Relaxed structures from a DFT study of SnCl4 adsorbed on bare Ru(0001)

They can include metastable forms and reference structures, such as a clean host or a free molecule. Learned potentials proposed many of the starting structures, and made any amorphous part.

A slab (Cl4Ru64Sn), relaxed in r2SCAN+rVV10 with the first 32 atoms held:
69
Lattice="10.788 0 0 -5.394 9.3427 0 0 0 27" pbc="T T F"
Ru 0 1.557 5
Ru 2.697 1.557 5
Ru 5.394 1.557 5
Ru 8.091 1.557 5
Ru -1.349 3.893 5
Ru 1.349 3.893 5
Ru 4.045 3.893 5
Ru 6.743 3.893 5
Ru -2.697 6.229 5
Ru 0 6.229 5
Ru 2.697 6.229 5
Ru 5.394 6.229 5
Ru -4.045 8.564 5
Ru -1.349 8.564 5
Ru 1.349 8.564 5
Ru 4.045 8.564 5
Ru 1.349 0.779 7.126
Ru 4.045 0.779 7.126
Ru 6.743 0.779 7.126
Ru 9.44 0.779 7.126
Ru 0 3.114 7.126
Ru 2.697 3.114 7.126
Ru 5.394 3.114 7.126
Ru 8.091 3.114 7.126
Ru -1.349 5.45 7.126
Ru 1.349 5.45 7.126
Ru 4.045 5.45 7.126
Ru 6.743 5.45 7.126
Ru -2.697 7.786 7.126
Ru 0 7.786 7.126
Ru 2.697 7.786 7.126
Ru 5.394 7.786 7.126
Ru 0.007 1.54 9.248
Ru 2.71 1.556 9.23
Ru -1.343 3.894 9.232
Ru -2.686 6.22 9.231
Ru 0.003 6.221 9.232
Ru 2.718 6.226 9.246
Ru 1.365 8.571 9.248
Ru 8.089 1.538 9.25
Ru 5.405 1.552 9.255
Ru 1.368 3.888 9.263
Ru 4.053 3.892 9.253
Ru 6.737 3.881 9.253
Ru 5.384 6.222 9.251
Ru -4.05 8.566 9.252
Ru -1.337 8.575 9.261
Ru 4.047 8.56 9.319
Ru 1.377 0.791 11.299
Ru 4.05 0.802 11.311
Ru 6.725 0.796 11.297
Ru -0.021 3.128 11.267
Ru 2.725 3.103 11.31
Ru 5.411 3.122 11.283
Ru 8.088 3.104 11.288
Ru -1.347 5.447 11.259
Ru 4.052 5.416 11.296
Ru 6.735 5.445 11.286
Ru 1.344 5.458 11.281
Ru -2.692 7.754 11.267
Ru 0.01 7.774 11.28
Ru 9.434 0.849 11.37
Ru 2.641 7.748 11.382
Ru 5.451 7.741 11.37
Cl 2.671 1.536 13.253
Cl -1.322 2.516 13.262
Cl -3.881 6.94 13.26
Cl 1.187 6.917 13.262
Sn 4.045 8.563 13.561

A slab (Cl4Ru64Sn), relaxed in r2SCAN+rVV10 with the first 32 atoms held:
69
Lattice="10.788 0 0 -5.394 9.3427 0 0 0 27" pbc="T T F"
Ru 0 1.557 5
Ru 2.697 1.557 5
Ru 5.394 1.557 5
Ru 8.091 1.557 5
Ru -1.349 3.893 5
Ru 1.349 3.893 5
Ru 4.045 3.893 5
Ru 6.743 3.893 5
Ru -2.697 6.229 5
Ru 0 6.229 5
Ru 2.697 6.229 5
Ru 5.394 6.229 5
Ru -4.045 8.564 5
Ru -1.349 8.564 5
Ru 1.349 8.564 5
Ru 4.045 8.564 5
Ru 1.349 0.779 7.126
Ru 4.045 0.779 7.126
Ru 6.743 0.779 7.126
Ru 9.44 0.779 7.126
Ru 0 3.114 7.126
Ru 2.697 3.114 7.126
Ru 5.394 3.114 7.126
Ru 8.091 3.114 7.126
Ru -1.349 5.45 7.126
Ru 1.349 5.45 7.126
Ru 4.045 5.45 7.126
Ru 6.743 5.45 7.126
Ru -2.697 7.786 7.126
Ru 0 7.786 7.126
Ru 2.697 7.786 7.126
Ru 5.394 7.786 7.126
Ru 0.013 1.543 9.244
Ru 2.702 1.553 9.231
Ru 1.368 3.901 9.246
Ru 6.744 3.893 9.224
Ru 0.012 6.229 9.225
Ru 4.051 8.547 9.232
Ru 1.354 8.568 9.243
Ru 5.402 1.551 9.255
Ru 8.095 1.565 9.252
Ru -1.36 3.885 9.253
Ru 4.052 3.891 9.254
Ru -2.696 6.226 9.261
Ru 2.708 6.219 9.253
Ru 5.404 6.228 9.258
Ru -4.044 8.562 9.257
Ru -1.336 8.563 9.255
Ru 6.754 0.749 11.285
Ru 9.409 0.71 11.294
Ru 1.371 0.779 11.329
Ru 4.041 0.785 11.302
Ru 0.021 3.132 11.271
Ru 2.702 3.103 11.305
Ru 5.416 3.124 11.29
Ru -1.312 5.471 11.294
Ru 1.344 5.464 11.313
Ru 4.033 5.479 11.281
Ru 6.742 5.469 11.311
Ru -2.727 7.778 11.275
Ru 0.02 7.783 11.302
Ru 2.721 7.795 11.282
Ru 5.39 7.775 11.287
Ru 8.072 3.118 11.379
Cl 6.649 3.965 13.245
Cl -0.006 6.285 13.248
Cl 2.811 1.553 13.257
Sn -1.018 2.126 13.426
Cl 9.348 2.361 15.715

A slab (Cl4Ru64Sn), relaxed in r2SCAN+rVV10 with the first 32 atoms held:
69
Lattice="10.788 0 0 -5.394 9.3427 0 0 0 27" pbc="T T F"
Ru 0 1.56 5
Ru 2.7 1.56 5
Ru 5.39 1.56 5
Ru 8.09 1.56 5
Ru -1.35 3.89 5
Ru 1.35 3.89 5
Ru 4.04 3.89 5
Ru 6.74 3.89 5
Ru -2.7 6.23 5
Ru 0 6.23 5
Ru 2.7 6.23 5
Ru 5.39 6.23 5
Ru -4.04 8.56 5
Ru -1.35 8.56 5
Ru 1.35 8.56 5
Ru 4.04 8.56 5
Ru 1.35 0.78 7.13
Ru 4.04 0.78 7.13
Ru 6.74 0.78 7.13
Ru 9.44 0.78 7.13
Ru 0 3.11 7.13
Ru 2.7 3.11 7.13
Ru 5.39 3.11 7.13
Ru 8.09 3.11 7.13
Ru -1.35 5.45 7.13
Ru 1.35 5.45 7.13
Ru 4.04 5.45 7.13
Ru 6.74 5.45 7.13
Ru -2.7 7.79 7.13
Ru 0 7.79 7.13
Ru 2.7 7.79 7.13
Ru 5.39 7.79 7.13
Ru -1.347 3.891 9.224
Ru 4.059 3.884 9.248
Ru 2.706 6.226 9.224
Ru 5.396 6.22 9.241
Ru -4.035 8.572 9.242
Ru 1.373 8.579 9.233
Ru 2.707 1.545 9.265
Ru 0.013 1.55 9.26
Ru 5.395 1.552 9.257
Ru 8.097 1.558 9.258
Ru 1.347 3.889 9.259
Ru 6.746 3.879 9.262
Ru -2.672 6.222 9.269
Ru -0.009 6.211 9.256
Ru -1.364 8.574 9.252
Ru 4.047 8.576 9.253
Ru 1.369 0.817 11.296
Ru 4.04 0.807 11.317
Ru 6.754 0.799 11.287
Ru 9.435 0.765 11.285
Ru 0.002 3.096 11.314
Ru 2.707 3.073 11.282
Ru 5.382 3.084 11.291
Ru 8.082 3.102 11.317
Ru 4.027 5.436 11.29
Ru 1.384 5.467 11.298
Ru 6.712 5.453 11.295
Ru 0.057 7.843 11.252
Ru 2.703 7.782 11.303
Ru 5.407 7.803 11.271
Ru -1.338 5.424 11.401
Ru -2.75 7.794 11.391
Cl -1.355 3.777 13.247
Cl 2.768 6.185 13.25
Cl 6.539 7.005 13.252
Sn -0.973 7.333 13.465
Cl -1.57 6.831 15.663

A slab (Cl4Ru64Sn), relaxed in rev-vdW-DF2 with the first 32 atoms held:
69
Lattice="10.8452 0 0 -5.4226 9.3922 0 0 0 27.1431" pbc="T T F"
Ru 0 1.565 5.026
Ru 2.711 1.565 5.026
Ru 5.423 1.565 5.026
Ru 8.134 1.565 5.026
Ru -1.356 3.914 5.026
Ru 1.356 3.914 5.026
Ru 4.066 3.914 5.026
Ru 6.779 3.914 5.026
Ru -2.711 6.262 5.026
Ru 0 6.262 5.026
Ru 2.711 6.262 5.026
Ru 5.423 6.262 5.026
Ru -4.066 8.609 5.026
Ru -1.356 8.609 5.026
Ru 1.356 8.609 5.026
Ru 4.066 8.609 5.026
Ru 1.356 0.783 7.164
Ru 4.066 0.783 7.164
Ru 6.779 0.783 7.164
Ru 9.49 0.783 7.164
Ru 0 3.131 7.164
Ru 2.711 3.131 7.164
Ru 5.423 3.131 7.164
Ru 8.134 3.131 7.164
Ru -1.356 5.479 7.164
Ru 1.356 5.479 7.164
Ru 4.066 5.479 7.164
Ru 6.779 5.479 7.164
Ru -2.711 7.827 7.164
Ru 0 7.827 7.164
Ru 2.711 7.827 7.164
Ru 5.423 7.827 7.164
Ru -0.001 1.557 9.317
Ru 2.708 1.569 9.295
Ru 5.438 1.555 9.32
Ru 8.144 1.553 9.282
Ru -1.354 3.915 9.298
Ru 1.363 3.899 9.291
Ru 4.071 3.909 9.279
Ru 6.785 3.921 9.299
Ru -2.713 6.258 9.309
Ru 0.007 6.264 9.286
Ru 2.716 6.264 9.3
Ru 5.433 6.261 9.304
Ru -4.063 8.604 9.298
Ru -1.349 8.603 9.265
Ru 1.359 8.606 9.302
Ru 4.08 8.614 9.277
Ru 4.052 0.751 11.343
Ru 0.013 3.152 11.339
Ru 6.786 5.498 11.344
Ru 5.398 7.807 11.342
Ru 1.371 0.756 11.357
Ru 6.804 0.778 11.409
Ru 9.472 0.775 11.377
Ru 2.741 3.15 11.35
Ru 8.121 3.128 11.35
Ru 5.407 3.156 11.355
Ru -1.347 5.476 11.368
Ru 1.337 5.496 11.365
Ru 4.085 5.476 11.373
Ru -2.713 7.83 11.364
Ru -0.018 7.829 11.354
Ru 2.768 7.804 11.36
Cl 2.685 0.022 13.3
Cl 8.159 1.676 13.321
Cl 4.051 3.882 13.312
Cl -0.024 4.618 13.32
Sn 1.368 7.914 13.623

A slab (Cl4Ru64Sn), relaxed in vdW-DF2 with the first 32 atoms held:
69
Lattice="11.1785 0 0 -5.5893 9.6809 0 0 0 27.9774" pbc="T T F"
Ru 0 1.613 5.181
Ru 2.795 1.613 5.181
Ru 5.589 1.613 5.181
Ru 8.384 1.613 5.181
Ru -1.398 4.034 5.181
Ru 1.398 4.034 5.181
Ru 4.191 4.034 5.181
Ru 6.987 4.034 5.181
Ru -2.795 6.455 5.181
Ru 0 6.455 5.181
Ru 2.795 6.455 5.181
Ru 5.589 6.455 5.181
Ru -4.191 8.874 5.181
Ru -1.398 8.874 5.181
Ru 1.398 8.874 5.181
Ru 4.191 8.874 5.181
Ru 1.398 0.807 7.384
Ru 4.191 0.807 7.384
Ru 6.987 0.807 7.384
Ru 9.782 0.807 7.384
Ru 0 3.227 7.384
Ru 2.795 3.227 7.384
Ru 5.589 3.227 7.384
Ru 8.384 3.227 7.384
Ru -1.398 5.647 7.384
Ru 1.398 5.647 7.384
Ru 4.191 5.647 7.384
Ru 6.987 5.647 7.384
Ru -2.795 8.068 7.384
Ru 0 8.068 7.384
Ru 2.795 8.068 7.384
Ru 5.589 8.068 7.384
Ru -1.391 8.866 9.547
Ru 0 1.605 9.611
Ru 2.788 1.618 9.581
Ru 5.604 1.602 9.61
Ru 8.395 1.601 9.566
Ru -1.398 4.036 9.586
Ru 1.404 4.014 9.576
Ru 4.196 4.029 9.562
Ru 6.994 4.04 9.586
Ru -2.794 6.452 9.602
Ru 0.006 6.459 9.571
Ru 2.798 6.458 9.59
Ru 5.597 6.454 9.589
Ru -4.189 8.869 9.584
Ru 1.399 8.87 9.595
Ru 4.204 8.879 9.561
Ru 1.411 0.779 11.702
Ru 4.18 0.774 11.681
Ru 7.012 0.805 11.749
Ru 9.762 0.796 11.72
Ru 0.013 3.248 11.681
Ru 2.826 3.248 11.688
Ru 8.368 3.223 11.692
Ru 5.573 3.253 11.695
Ru -1.392 5.647 11.713
Ru 4.211 5.648 11.716
Ru 1.381 5.663 11.7
Ru 6.994 5.668 11.687
Ru 2.854 8.04 11.719
Ru 5.557 8.046 11.686
Ru -2.793 8.066 11.709
Ru -0.019 8.069 11.71
Cl 2.758 0.036 13.759
Cl 8.404 1.752 13.793
Cl 4.174 3.987 13.772
Cl -0.029 4.733 13.784
Sn 1.408 8.133 14.05
